Relaxed crystal structures

InAl3As4 (P-43m), relaxed in r2SCAN:
{"group": "P-43m", "cell": {"a": 5.78}, "sites": [["In", "1a", 0, 0, 0], ["Al", "3c", 0, 0.5, 0.5], ["As", "4e", 0.2606, 0.2606, 0.2606]]}

AgIn3As2Te2 (P-4m2), relaxed in r2SCAN:
{"group": "P-4m2", "cell": {"a": 4.41, "c": 12.822}, "sites": [["Ag", "1a", 0, 0, 0], ["In", "1d", 0, 0, 0.5], ["In", "2f", 0.5, 0.5, 0.2672], ["As", "2g", 0, 0.5, 0.3834], ["Te", "2g", 0, 0.5, 0.8687]]}

Na2InAlTe4 (I-4), relaxed in r2SCAN:
{"group": "I-4", "cell": {"a": 7.184, "c": 11.183}, "sites": [["Na", "2a", 0, 0, 0], ["Na", "2c", 0, 0.5, 0.25], ["In", "2b", 0, 0, 0.5], ["Al", "2d", 0, 0.5, 0.75], ["Te", "8g", 0.2051, 0.2617, 0.6313]]}

Li2InAlTe4 (I-4), relaxed in r2SCAN:
{"group": "I-4", "cell": {"a": 6.44, "c": 12.243}, "sites": [["Li", "2a", 0, 0, 0], ["Li", "2c", 0, 0.5, 0.25], ["In", "2b", 0, 0, 0.5], ["Al", "2d", 0, 0.5, 0.75], ["Te", "8g", 0.2364, 0.257, 0.8693]]}
